Relaxed structures: Im-3m W(100) on Pbam Y4C5(010)

12 cells of W(100) on 5 of Y4C5(010), with [03-1] along [10-2]; the film is strained by +2.1% and −1.6% in the plane and +0.0% along its normal. The learned potential PET-MAD placed the film on the substrate, for up to three pairs of terminations. DFT then relaxed up to 6 Å on each side of the interface, with the rest of the substrate held and the rest of the film rigid, and the same atoms of each slab alone.

The interface (C50W96Y40), relaxed in r2SCAN+rVV10:
186
Lattice="-7.3226 6.5671 0 -10.9839 -6.5671 0 0 0 35.84" pbc="T T F"
Y -16.48 -1.56 6.61
Y -12.819 -1.56 6.61
Y -9.158 -1.56 6.61
Y -5.496 -1.56 6.61
Y -9.158 5.007 6.61
C -14.648 -0.076 7.108
C -10.987 -0.076 7.108
C -7.325 -0.076 7.108
C -3.664 -0.076 7.108
C -7.325 6.491 7.108
Y -9.154 -4.989 7.496
Y -12.815 1.578 7.496
Y -9.154 1.578 7.496
Y -5.492 1.578 7.496
Y -1.831 1.578 7.496
C -12.816 -2.556 8.81
C -9.154 -2.556 8.81
C -5.493 -2.556 8.81
C -9.154 4.011 8.81
C -5.493 4.011 8.81
Y -14.644 -0.709 9.429
Y -10.983 -0.709 9.429
Y -7.322 -0.709 9.429
Y -3.66 -0.709 9.429
Y -7.321 5.858 9.429
C -16.475 0.958 9.774
C -12.814 0.958 9.774
C -9.153 0.958 9.774
C -5.491 0.958 9.774
C -1.83 0.958 9.774
C -12.817 -2.372 10.137
C -9.155 -2.372 10.137
C -5.494 -2.372 10.137
C -9.155 4.195 10.137
C -5.494 4.195 10.137
Y -10.984 -3.991 10.596
Y -7.322 -3.991 10.596
Y -10.984 2.576 10.596
Y -7.322 2.576 10.596
Y -3.661 2.576 10.596
C -16.478 0.661 11.074
C -12.817 0.661 11.074
C -9.156 0.661 11.074
C -5.495 0.661 11.074
C -1.833 0.661 11.074
Y -12.814 -1.695 12.528
Y -9.153 -1.719 12.505
Y -5.492 -1.711 12.499
Y -9.171 4.859 12.528
Y -5.492 4.877 12.493
C -7.347 -3.352 12.947
C -10.97 -3.348 12.949
C -11.004 3.25 12.903
C -7.319 3.258 12.903
C -3.647 3.253 12.915
Y -9.166 1.651 13.33
Y -12.818 -4.89 13.358
Y -9.163 -4.922 13.418
Y -12.819 1.673 13.421
Y -5.475 1.662 13.361
C -16.464 -0.894 14.928
C -9.142 -0.925 14.942
C -5.493 -0.85 14.941
C -1.862 -0.992 15.042
C -12.808 -0.936 15.092
Y -7.324 3.849 15.295
Y -14.635 -2.675 15.365
Y -10.979 -2.695 15.356
Y -7.249 -2.657 15.369
Y -10.973 3.831 15.386
C -9.161 2.224 15.512
C -12.801 -4.374 15.618
C -5.502 2.247 15.603
C -12.796 2.204 15.678
C -9.283 -4.358 15.868
Y -11.015 -6.148 16.071
Y -10.989 0.549 16.136
Y -14.644 0.61 16.142
Y -3.718 0.57 16.124
Y -7.378 0.651 16.07
C -5.42 -1.167 16.269
C -16.389 -1.113 16.286
C -9.114 -1.02 16.298
C -1.902 -0.997 16.415
C -12.696 -1.152 16.471
C -9.118 2.585 16.829
C -13.185 -4.141 16.888
C -8.595 -3.941 16.95
C -5.502 2.095 16.948
C -12.744 2.19 17.101
W -12.111 -2.213 18.194
W -5.042 -1.828 18.162
W -16.076 -1.249 18.289
W -8.979 -0.83 18.338
W -10.038 -4.828 18.378
W -7.333 -3.558 18.426
W -1.938 -0.326 18.368
W -10.573 2.243 18.435
W -3.489 2.557 18.444
W -7.971 3.508 18.387
W -13.093 0.404 18.476
W -6.103 0.983 18.554
W -7.152 5.874 19.838
W -12.332 -4.564 19.883
W -9.653 -2.879 19.921
W -13.923 -1.82 19.943
W -11.077 -0.166 19.889
W -4.072 0.347 19.923
W -15.393 0.9 19.901
W -8.389 1.431 19.919
W -5.685 3.164 19.938
W -9.953 4.219 19.949
W -6.889 -1.293 19.95
W -12.633 2.575 20.039
W -10.216 -5.088 21.502
W -7.481 -3.463 21.535
W -11.767 -2.359 21.494
W -4.745 -1.798 21.537
W -16.035 -1.257 21.531
W -8.993 -0.716 21.546
W -1.956 -0.158 21.523
W -13.261 0.368 21.545
W -6.243 0.933 21.548
W -10.511 2.021 21.546
W -3.501 2.561 21.527
W -7.783 3.668 21.519
W -12.354 -4.545 23.069
W -9.617 -2.906 23.073
W -13.89 -1.814 23.082
W -6.866 -1.266 23.092
W -11.14 -0.176 23.079
W -4.109 0.38 23.082
W -15.414 0.921 23.074
W -8.385 1.469 23.082
W -12.664 2.566 23.104
W -5.64 3.118 23.079
W -9.915 4.212 23.084
W -7.169 5.854 23.069
W -10.22 -5.095 24.675
W -7.474 -3.453 24.675
W -11.746 -2.358 24.675
W -4.728 -1.811 24.675
W -16.017 -1.264 24.675
W -9 -0.717 24.675
W -1.982 -0.169 24.675
W -13.271 0.378 24.675
W -6.254 0.925 24.675
W -10.525 2.02 24.675
W -3.508 2.567 24.675
W -7.779 3.661 24.675
W -12.356 -4.547 26.217
W -9.61 -2.905 26.217
W -13.881 -1.811 26.217
W -6.864 -1.263 26.217
W -11.135 -0.169 26.217
W -4.118 0.378 26.217
W -15.407 0.926 26.217
W -8.389 1.473 26.217
W -12.661 2.567 26.217
W -5.643 3.115 26.217
W -9.915 4.209 26.217
W -7.169 5.851 26.217
W -10.218 -5.094 27.867
W -7.472 -3.452 27.867
W -11.743 -2.357 27.867
W -4.726 -1.81 27.867
W -16.015 -1.263 27.867
W -8.998 -0.716 27.867
W -1.98 -0.168 27.867
W -13.269 0.379 27.867
W -6.252 0.926 27.867
W -10.523 2.021 27.867
W -3.506 2.568 27.867
W -7.777 3.662 27.867
W -12.351 -4.549 29.258
W -9.605 -2.907 29.258
W -13.876 -1.813 29.258
W -6.859 -1.266 29.258
W -11.13 -0.171 29.258
W -4.113 0.376 29.258
W -15.402 0.924 29.258
W -8.384 1.471 29.258
W -12.656 2.565 29.258
W -5.638 3.113 29.258
W -9.91 4.207 29.258
W -7.164 5.849 29.258

The strained slab of Im-3m W(100) alone (W96), relaxed in r2SCAN+rVV10:
96
Lattice="-7.3226 6.5671 0 -10.9839 -6.5671 0 0 0 24" pbc="T T F"
W -10.322 -5.327 6.601
W -7.374 -3.168 6.601
W -11.646 -2.073 6.601
W -4.831 -2.044 6.601
W -15.917 -0.979 6.601
W -9.102 -0.949 6.601
W -13.374 0.146 6.601
W -1.882 0.116 6.601
W -6.153 1.21 6.601
W -10.425 2.305 6.601
W -3.61 2.334 6.601
W -7.881 3.429 6.601
W -12.353 -4.486 8.078
W -9.615 -2.914 8.078
W -13.887 -1.819 8.078
W -6.861 -1.203 8.078
W -11.133 -0.108 8.078
W -4.123 0.37 8.078
W -15.404 0.986 8.078
W -8.395 1.464 8.078
W -12.666 2.559 8.078
W -5.641 3.175 8.078
W -9.912 4.27 8.078
W -7.174 5.842 8.078
W -10.229 -5.077 9.67
W -7.467 -3.417 9.67
W -11.739 -2.323 9.67
W -4.737 -1.794 9.67
W -16.01 -1.228 9.67
W -9.009 -0.699 9.67
W -1.975 -0.134 9.67
W -13.28 0.395 9.67
W -6.247 0.961 9.67
W -10.518 2.055 9.67
W -3.517 2.584 9.67
W -7.788 3.679 9.67
W -12.358 -4.523 11.233
W -9.61 -2.877 11.233
W -13.881 -1.782 11.233
W -6.866 -1.24 11.233
W -11.137 -0.145 11.233
W -4.118 0.407 11.233
W -15.409 0.95 11.233
W -8.389 1.501 11.233
W -12.661 2.596 11.233
W -5.645 3.139 11.233
W -9.917 4.233 11.233
W -7.169 5.879 11.233
W -10.221 -5.068 12.824
W -7.475 -3.426 12.824
W -11.747 -2.332 12.824
W -4.729 -1.785 12.824
W -16.018 -1.237 12.824
W -9.001 -0.69 12.824
W -1.983 -0.143 12.824
W -13.272 0.404 12.824
W -6.255 0.952 12.824
W -10.526 2.046 12.824
W -3.509 2.593 12.824
W -7.78 3.688 12.824
W -12.357 -4.52 14.366
W -9.611 -2.879 14.366
W -13.882 -1.784 14.366
W -6.865 -1.237 14.366
W -11.136 -0.142 14.366
W -4.119 0.405 14.366
W -15.408 0.952 14.366
W -8.39 1.499 14.366
W -12.662 2.594 14.366
W -5.644 3.141 14.366
W -9.916 4.236 14.366
W -7.17 5.878 14.366
W -10.219 -5.067 16.016
W -7.473 -3.426 16.016
W -11.745 -2.331 16.016
W -4.727 -1.784 16.016
W -16.016 -1.236 16.016
W -8.999 -0.689 16.016
W -1.981 -0.142 16.016
W -13.27 0.405 16.016
W -6.253 0.952 16.016
W -10.524 2.047 16.016
W -3.507 2.594 16.016
W -7.778 3.689 16.016
W -12.352 -4.522 17.407
W -9.606 -2.881 17.407
W -13.877 -1.786 17.407
W -6.86 -1.239 17.407
W -11.131 -0.144 17.407
W -4.114 0.403 17.407
W -15.403 0.95 17.407
W -8.385 1.497 17.407
W -12.657 2.592 17.407
W -5.639 3.139 17.407
W -9.911 4.234 17.407
W -7.165 5.875 17.407

The interface (C50W96Y40), relaxed in r2SCAN+rVV10:
186
Lattice="-7.3226 6.5671 0 -10.9839 -6.5671 0 0 0 38.4" pbc="T T F"
C -12.817 -2.232 7.575
C -9.156 -2.232 7.575
C -5.495 -2.232 7.575
C -9.156 4.335 7.575
C -5.495 4.335 7.575
Y -14.651 -0.622 8.012
Y -10.989 -0.622 8.012
Y -7.328 -0.622 8.012
Y -3.667 -0.622 8.012
Y -7.328 5.945 8.012
C -16.479 0.984 8.456
C -12.818 0.984 8.456
C -9.156 0.984 8.456
C -5.495 0.984 8.456
C -1.834 0.984 8.456
C -12.821 -2.227 8.87
C -9.159 -2.227 8.87
C -5.498 -2.227 8.87
C -9.159 4.34 8.87
C -5.498 4.34 8.87
Y -10.987 -3.907 9.207
Y -7.326 -3.907 9.207
Y -10.987 2.66 9.207
Y -7.326 2.66 9.207
Y -3.664 2.66 9.207
C -16.479 0.64 9.734
C -12.817 0.64 9.734
C -9.156 0.64 9.734
C -5.495 0.64 9.734
C -1.834 0.64 9.734
Y -12.817 -1.661 11.177
Y -9.156 -1.661 11.177
Y -5.495 -1.661 11.177
Y -9.156 4.907 11.177
Y -5.495 4.907 11.177
C -10.987 -3.291 11.61
C -7.325 -3.291 11.61
C -10.987 3.276 11.61
C -7.325 3.276 11.61
C -3.664 3.276 11.61
Y -12.814 -4.885 12.137
Y -9.153 -4.885 12.137
Y -12.814 1.682 12.137
Y -9.153 1.682 12.137
Y -5.492 1.682 12.137
C -16.467 -0.637 13.605
C -12.844 -0.627 13.623
C -9.168 -0.614 13.556
C -5.486 -0.636 13.587
C -1.844 -0.631 13.577
Y -14.651 -2.598 14.02
Y -10.994 -2.604 14.018
Y -7.326 -2.602 13.999
Y -10.987 3.945 14.007
Y -7.312 3.956 14.005
C -12.826 -4.224 14.388
C -9.162 -4.203 14.376
C -12.84 2.35 14.39
C -9.146 2.342 14.371
C -5.484 2.349 14.382
C -9.171 -0.939 14.847
C -16.46 -0.952 14.904
C -5.479 -0.98 14.877
C -1.846 -0.982 14.868
C -12.857 -0.949 14.915
Y -11.004 -5.908 15.21
Y -11.018 0.693 15.242
Y -7.314 0.662 15.22
Y -3.675 0.674 15.174
Y -14.696 0.729 15.335
C -12.841 -4.058 15.708
C -9.202 -3.975 15.688
C -5.485 2.516 15.703
C -12.838 2.567 15.704
C -9.15 2.552 15.682
Y -9.135 -1.562 17.135
Y -8.992 4.843 17.129
Y -12.666 -1.628 17.249
Y -5.39 -1.611 17.216
Y -16.451 -1.47 17.271
C -7.31 -0.114 17.742
C -11.035 0.093 17.829
C -7.365 6.536 17.786
Y -1.987 1.488 17.898
Y -12.932 1.642 17.948
Y -9.252 1.609 17.865
Y -9.695 -4.63 17.952
C -14.645 -0.013 18.047
Y -5.737 1.718 17.951
C -3.628 -0.202 18.172
W -3.026 -1.563 19.739
W -7.164 -0.597 19.71
W -14.223 -1.07 19.77
W -11.108 0.405 19.939
W -7.242 6.455 19.868
W -15.257 1.558 20.036
W -12.293 -3.557 20.067
W -5.261 -3.075 20.081
W -9.438 -2.316 20.076
W -4.018 0.992 20.058
W -8.252 2.438 20.116
W -5.447 3.814 20.085
W -10.196 -4.412 21.471
W -11.75 -1.618 21.517
W -16.055 -0.572 21.532
W -9.02 0.002 21.49
W -1.959 0.564 21.48
W -13.241 1.085 21.476
W -6.232 1.625 21.488
W -10.518 2.705 21.48
W -7.801 4.429 21.51
W -14.453 -3.3 21.568
W -7.448 -2.757 21.564
W -4.774 -1.088 21.566
W -12.333 -3.823 23.127
W -9.594 -2.2 23.118
W -13.887 -1.091 23.094
W -6.882 -0.537 23.111
W -18.151 0.01 23.117
W -11.115 0.551 23.123
W -4.105 1.095 23.138
W -15.395 1.627 23.121
W -8.384 2.197 23.111
W -12.652 3.268 23.134
W -5.635 3.822 23.13
W -9.928 4.927 23.085
W -10.211 -4.385 24.666
W -14.484 -3.289 24.684
W -7.468 -2.747 24.679
W -11.741 -1.643 24.667
W -4.737 -1.094 24.68
W -16.021 -0.552 24.675
W -8.998 -0.003 24.668
W -1.979 0.542 24.659
W -13.268 1.083 24.667
W -6.258 1.641 24.67
W -10.519 2.736 24.664
W -7.775 4.374 24.666
W -12.352 -3.835 26.264
W -9.606 -2.193 26.264
W -13.877 -1.098 26.264
W -6.86 -0.551 26.264
W -18.149 -0.004 26.264
W -11.131 0.543 26.264
W -4.114 1.091 26.264
W -15.403 1.638 26.264
W -8.385 2.185 26.264
W -12.657 3.28 26.264
W -5.639 3.827 26.264
W -9.911 4.921 26.264
W -10.216 -4.382 27.805
W -14.487 -3.287 27.805
W -7.47 -2.74 27.805
W -11.741 -1.645 27.805
W -4.724 -1.098 27.805
W -16.013 -0.551 27.805
W -8.995 -0.004 27.805
W -1.978 0.544 27.805
W -13.267 1.091 27.805
W -6.249 1.638 27.805
W -10.521 2.733 27.805
W -7.775 4.375 27.805
W -12.349 -3.834 29.455
W -9.603 -2.192 29.455
W -13.875 -1.098 29.455
W -6.857 -0.55 29.455
W -18.146 -0.003 29.455
W -11.129 0.544 29.455
W -4.111 1.091 29.455
W -15.4 1.639 29.455
W -8.383 2.186 29.455
W -12.655 3.28 29.455
W -5.637 3.828 29.455
W -9.909 4.922 29.455
W -10.21 -4.384 30.846
W -14.482 -3.289 30.846
W -7.465 -2.742 30.846
W -11.736 -1.647 30.846
W -4.718 -1.1 30.846
W -16.008 -0.553 30.846
W -8.99 -0.006 30.846
W -1.973 0.542 30.846
W -13.262 1.089 30.846
W -6.244 1.636 30.846
W -10.516 2.731 30.846
W -7.77 4.372 30.846
